Relaxed surfaces of DySe2 (P4/nmm)

Miller indices refer to the conventional cell with roughly a = 4.1 Å, c = 8.3 Å. A slab's termination, or an adsorbate's site, needn't be the most stable one. Unless it was free, the lattice is the bulk crystal's, which may come from another functional.

A (001) slab (4 Dy and 8 Se atoms), relaxed in r2SCAN:
12
Lattice="4.0553 0 0 0 4.0553 0 0 0 29.7588" pbc="T T F"
Se 3.041 3.041 7.589
Dy 1.014 1.014 8.509
Se 3.041 1.014 10.736
Se 1.014 3.041 10.736
Dy 3.041 3.041 13
Se 1.014 1.014 13.798
Se 3.041 3.041 15.961
Dy 1.014 1.014 16.759
Se 3.041 1.014 19.023
Se 1.014 3.041 19.023
Dy 3.041 3.041 21.25
Se 1.014 1.014 22.169

A (111) slab (10 Dy and 20 Se atoms), relaxed in r2SCAN:
30
Lattice="5.735 0 0 2.8675 8.7724 0 0 0 27.4089" pbc="T T F"
Se 2.867 2.466 7.921
Dy 5.735 1.664 8.014
Se 4.278 7.896 8.028
Se 7.192 7.896 8.028
Se 5.735 4.462 8.714
Dy 2.867 5.249 9.003
Dy 2.867 0.593 10.248
Se 5.735 1.38 10.736
Se 4.3 6.81 11.157
Se 7.17 6.81 11.157
Se 2.867 3.453 11.341
Dy 5.735 4.165 11.539
Dy 2.868 8.614 13.162
Se 2.868 0.535 13.337
Se 4.306 5.96 13.704
Se 7.164 5.96 13.704
Se 5.735 2.613 14.072
Dy 2.868 3.306 14.247
Dy 5.735 7.755 15.87
Se 2.868 8.468 16.068
Se 4.3 5.11 16.252
Se 7.17 5.11 16.252
Se 2.868 1.769 16.673
Dy 5.735 2.555 17.161
Dy 2.868 6.672 18.406
Se 5.735 7.459 18.695
Dy 2.868 1.484 19.395
Se 1.457 4.024 19.38
Se 4.279 4.024 19.38
Se 5.735 0.682 19.487

A (212) slab (14 Dy and 28 Se atoms), relaxed in r2SCAN with the first 16 atoms held:
42
Lattice="9.0679 0 0 1.8136 9.0492 0 0 0 27.0065" pbc="T T F"
Se 1.36 3.816 11.426
Dy 3.174 1.377 11.504
Dy 2.267 6.619 12.18
Se 4.081 4.18 12.257
Se 5.894 1.009 12.655
Se 4.987 7.714 12.69
Se 6.801 4.543 13.088
Dy 8.614 2.104 13.165
Dy 7.708 7.346 13.841
Se 9.521 4.907 13.919
Se 2.267 1.736 14.316
Se 10.428 8.441 14.352
Se 3.174 5.27 14.749
Dy 4.987 2.831 14.827
Dy 4.081 8.073 15.503
Se 5.894 5.634 15.58
Se 9.638 7.841 7.757
Se 8.422 2.557 8.151
Se 2.485 2.629 8.575
Dy 3.022 8.987 8.563
Dy 9.774 5.18 9.018
Se 5.824 8.519 9.304
Se 4.762 2.914 9.365
Se 3.226 6.272 9.464
Dy 6.659 0.555 9.72
Se 7.599 3.472 10.442
Dy 5.792 5.943 10.62
Se 8.593 6.962 11.038
Se 0.393 0.335 11.109
Se 5.048 0.066 15.898
Se 7.73 2.488 15.969
Dy 1.462 3.507 16.386
Se 8.723 5.978 16.565
Dy 9.663 8.895 17.286
Se 4.028 3.178 17.543
Se 2.493 6.536 17.642
Se 1.431 0.931 17.702
Dy 6.549 4.271 17.988
Dy 4.232 0.464 18.443
Se 4.769 6.821 18.432
Se 7.901 6.893 18.855
Se 6.685 1.609 19.25

A (113) slab (12 Dy and 24 Se atoms), relaxed in r2SCAN:
36
Lattice="5.735 0 0 2.8675 11.9472 0 0 0 27.7121" pbc="T T F"
Se 5.735 2.409 7.844
Dy 2.868 3.23 8.577
Se 1.454 5.869 8.561
Se 4.281 5.869 8.561
Se 2.868 0.542 9.622
Dy 2.868 8.062 9.684
Se 5.735 8.758 9.962
Dy 5.735 1.191 10.242
Se 1.439 3.649 11.075
Se 4.296 3.649 11.075
Dy 5.735 6.231 11.374
Se 2.868 10.415 11.447
Dy 5.735 10.818 11.935
Se 2.868 6.754 12.103
Se 1.432 1.547 13.013
Se 4.303 1.547 13.013
Se 5.735 8.316 13.539
Dy 2.868 4.221 13.649
Dy 2.868 8.909 14.064
Se 5.735 4.813 14.173
Se 4.303 11.582 14.699
Se 7.167 11.582 14.699
Se 2.868 6.375 15.609
Dy 5.735 2.311 15.777
Se 2.868 2.714 16.265
Dy 5.735 6.898 16.338
Se 4.296 9.48 16.637
Se 7.175 9.48 16.637
Dy 5.735 11.938 17.47
Se 5.735 4.371 17.75
Dy 2.868 5.067 18.028
Se 5.735 0.64 18.09
Dy 2.868 9.9 19.135
Se 4.281 7.26 19.151
Se 7.189 7.26 19.151
Se 5.735 10.721 19.868

A (112) slab (10 Dy and 20 Se atoms), relaxed in r2SCAN:
30
Lattice="5.735 0 0 0 10.0808 0 0 0 27.1312" pbc="T T F"
Se 1.438 8.782 7.751
Se 3.038 1.735 8.146
Dy 0.098 1.241 8.292
Se 0.153 3.637 9.544
Se 4.093 7.038 9.53
Se 1.181 7.128 9.454
Dy 3.02 4.126 10.006
Dy 2.815 9.549 10.172
Se 5.683 0.143 10.746
Se 2.894 1.921 11.883
Se 1.478 5.35 12.178
Se 4.352 5.269 12.298
Dy 0.062 2.627 12.388
Dy 5.683 7.867 12.416
Se 2.837 8.543 12.912
Se 0.03 0.199 14.219
Dy 2.919 0.875 14.715
Dy 2.805 6.115 14.743
Se 4.251 3.473 14.833
Se 1.39 3.392 14.954
Se 5.708 6.821 15.248
Se 2.92 8.599 16.385
Dy 0.052 9.274 16.959
Dy 5.583 4.616 17.125
Se 4.51 1.704 17.601
Se 2.715 5.105 17.588
Se 1.686 1.614 17.677
Dy 2.769 7.501 18.839
Se 5.565 7.007 18.986
Se 1.429 10.041 19.38

A (211) slab (12 Dy and 24 Se atoms), relaxed in r2SCAN with the first 14 atoms held:
36
Lattice="9.0679 0 0 -3.6272 8.4865 0 0 0 25.5463" pbc="T T F"
Se 3.174 4.834 10.79
Se 5.894 7.14 11.213
Se 7.708 1.841 11.444
Dy 5.894 4.248 11.846
Dy -0.453 8.114 11.929
Se 1.36 2.035 12.33
Se -0.453 5.222 12.561
Se 2.267 7.528 12.985
Se 4.081 2.228 13.216
Dy 2.267 4.635 13.618
Dy 8.614 0.015 13.7
Se 6.801 2.422 14.102
Se 4.987 5.609 14.333
Se -1.36 7.915 14.757
Se 4.169 6.448 7.617
Se 5.619 1.202 8.107
Se -0.427 1.488 8.426
Dy 4.301 3.806 8.484
Se 2.014 1.68 8.64
Dy -2.421 7.333 8.629
Se 6.855 4.519 9.107
Se 0.354 6.734 9.466
Dy 3.046 7.711 10.006
Dy 0.376 3.827 10.161
Se 4.812 1.632 10.345
Se 0.629 2.631 15.201
Dy 5.065 0.436 15.385
Dy -1.232 5.039 15.54
Se 1.46 6.016 16.081
Se 4.027 8.231 16.439
Se 3.427 2.583 16.906
Dy 4.235 5.417 16.917
Dy 1.14 0.457 17.062
Se 5.868 2.775 17.121
Se -0.178 3.062 17.439
Se -2.355 6.301 17.929
